Relaxed crystal structures

In3GaAs4 (P-43m), relaxed in r2SCANh:
{"group": "P-43m", "cell": {"a": 5.98}, "sites": [["In", "3c", 0, 0.5, 0.5], ["Ga", "1a", 0, 0, 0], ["As", "4e", 0.2395, 0.2395, 0.2395]]}
